Relaxed structures: Fm-3m Pt(100) on Pm-3m VTc(100)

5 cells of Pt(100) on 4 of VTc(100), with [031] along [010]; the film is strained by −3.5% and −3.5% in the plane and +4.9% along its normal. The learned potential PET-MAD placed the film on the substrate, for up to three pairs of terminations. DFT then relaxed up to 6 Å on each side of the interface, with the rest of the substrate held and the rest of the film rigid, and the same atoms of each slab alone.

The interface (Pt30Tc16V16), relaxed in r2SCAN+rVV10:
62
Lattice="6.0062 0 0 0 6.0062 0 0 0 35.84" pbc="T T F"
Tc 1.507 1.509 6.613
Tc 4.51 1.509 6.613
Tc 1.507 4.512 6.613
Tc 4.51 4.512 6.613
V 3.001 0.003 7.902
V 6.004 0.003 7.902
V 3.001 3.006 7.902
V 6.004 3.006 7.902
Tc 1.502 1.504 9.501
Tc 4.505 1.504 9.501
Tc 1.502 4.507 9.501
Tc 4.505 4.507 9.501
V 3.001 0 10.948
V 6.004 0 10.948
V 3.001 3.003 10.948
V 6.004 3.003 10.948
Tc 1.5 1.501 12.506
Tc 4.503 1.501 12.491
Tc 1.5 4.504 12.491
Tc 4.503 4.504 12.485
V 3.004 0.013 13.942
V 2.988 3.005 13.942
V 6.003 2.989 13.942
V 0.012 6.004 13.942
Tc 4.503 1.5 15.466
Tc 1.5 4.504 15.466
Tc 4.503 4.503 15.463
Tc 1.5 1.501 15.551
V 3.166 0.084 16.944
V 5.84 2.918 16.943
V 2.917 3.167 16.944
V 0.083 5.841 16.943
Pt 1.501 1.497 18.499
Pt 5.056 0.313 19.038
Pt 3.956 2.681 19.036
Pt 0.319 3.951 19.037
Pt 2.687 5.05 19.038
Pt 3.276 0.918 21.079
Pt 5.737 2.075 21.078
Pt 2.082 3.269 21.078
Pt 4.507 4.499 21.101
Pt 0.925 5.73 21.079
Pt 5.109 0.296 23.128
Pt 3.906 2.696 23.128
Pt 0.304 3.897 23.128
Pt 2.704 5.101 23.128
Pt 1.504 1.496 23.157
Pt 3.306 0.895 25.184
Pt 5.708 2.096 25.184
Pt 2.104 3.297 25.184
Pt 4.507 4.498 25.184
Pt 0.903 5.7 25.184
Pt 5.106 0.292 27.242
Pt 1.502 1.493 27.242
Pt 3.905 2.695 27.242
Pt 0.301 3.896 27.242
Pt 2.703 5.097 27.242
Pt 3.301 0.893 29.254
Pt 5.704 2.094 29.254
Pt 2.1 3.295 29.254
Pt 4.503 4.497 29.254
Pt 0.899 5.698 29.254

The strained slab of Fm-3m Pt(100) alone (Pt30), relaxed in r2SCAN+rVV10:
30
Lattice="6.0062 0 0 0 6.0062 0 0 0 24" pbc="T T F"
Pt 5.12 0.302 6.906
Pt 1.516 1.504 6.907
Pt 3.919 2.705 6.907
Pt 0.316 3.906 6.906
Pt 2.718 5.107 6.907
Pt 3.318 0.901 8.915
Pt 5.72 2.102 8.915
Pt 2.116 3.304 8.915
Pt 4.519 4.505 8.915
Pt 0.915 5.706 8.915
Pt 5.117 0.297 10.964
Pt 1.513 1.498 10.964
Pt 3.916 2.699 10.964
Pt 0.312 3.9 10.964
Pt 2.714 5.101 10.964
Pt 3.313 0.894 13.023
Pt 5.715 2.095 13.023
Pt 2.111 3.296 13.023
Pt 4.514 4.497 13.023
Pt 0.91 5.699 13.023
Pt 5.113 0.291 15.081
Pt 1.509 1.492 15.081
Pt 3.911 2.693 15.081
Pt 0.308 3.895 15.081
Pt 2.71 5.096 15.081
Pt 3.308 0.892 17.093
Pt 5.711 2.093 17.093
Pt 2.107 3.294 17.093
Pt 4.509 4.495 17.093
Pt 0.906 5.697 17.093

The interface (Pt30Tc16V16), relaxed in r2SCAN+rVV10:
62
Lattice="6.0062 0 0 0 6.0062 0 0 0 35.84" pbc="T T F"
V 0.004 0.002 6.586
V 3.007 0.002 6.586
V 0.004 3.005 6.586
V 3.007 3.005 6.586
Tc 1.501 1.503 7.86
Tc 4.504 1.503 7.86
Tc 1.501 4.506 7.86
Tc 4.504 4.506 7.86
V 0 0.002 9.453
V 3.003 0.002 9.453
V 0 3.005 9.453
V 3.003 3.005 9.453
Tc 1.502 1.502 10.892
Tc 4.505 1.502 10.892
Tc 1.502 4.505 10.892
Tc 4.505 4.505 10.892
V 0 0.001 12.431
V 3.003 0.001 12.432
V 0 3.004 12.432
V 3.004 3.004 12.442
Tc 1.502 1.5 13.878
Tc 4.507 1.503 13.878
Tc 1.499 4.505 13.878
Tc 4.504 4.508 13.878
V 0.001 0.002 15.425
V 3.004 0.001 15.424
V -0.001 3.004 15.423
V 3.003 3.005 15.462
Tc 1.624 1.426 16.827
Tc 4.581 1.626 16.826
Tc 1.423 4.384 16.828
Tc 4.384 4.582 16.826
Pt 3.005 3.009 18.705
Pt 0.527 1.824 19.049
Pt 5.483 4.197 19.05
Pt 1.818 5.488 19.048
Pt 4.192 0.532 19.05
Pt 0.002 0.007 21.11
Pt 2.418 1.232 21.08
Pt 4.784 2.423 21.081
Pt 1.227 3.598 21.08
Pt 3.592 4.789 21.081
Pt 4.205 0.612 23.133
Pt 0.607 1.811 23.133
Pt 3.006 3.011 23.149
Pt 5.404 4.21 23.133
Pt 1.806 5.409 23.133
Pt 0.002 0.007 25.189
Pt 2.405 1.208 25.189
Pt 4.807 2.409 25.189
Pt 1.204 3.611 25.189
Pt 3.606 4.812 25.189
Pt 4.205 0.606 27.247
Pt 0.601 1.807 27.247
Pt 3.004 3.008 27.247
Pt 5.406 4.209 27.247
Pt 1.802 5.411 27.247
Pt 6.004 0.005 29.259
Pt 2.4 1.206 29.259
Pt 4.803 2.407 29.259
Pt 1.199 3.609 29.259
Pt 3.602 4.81 29.259
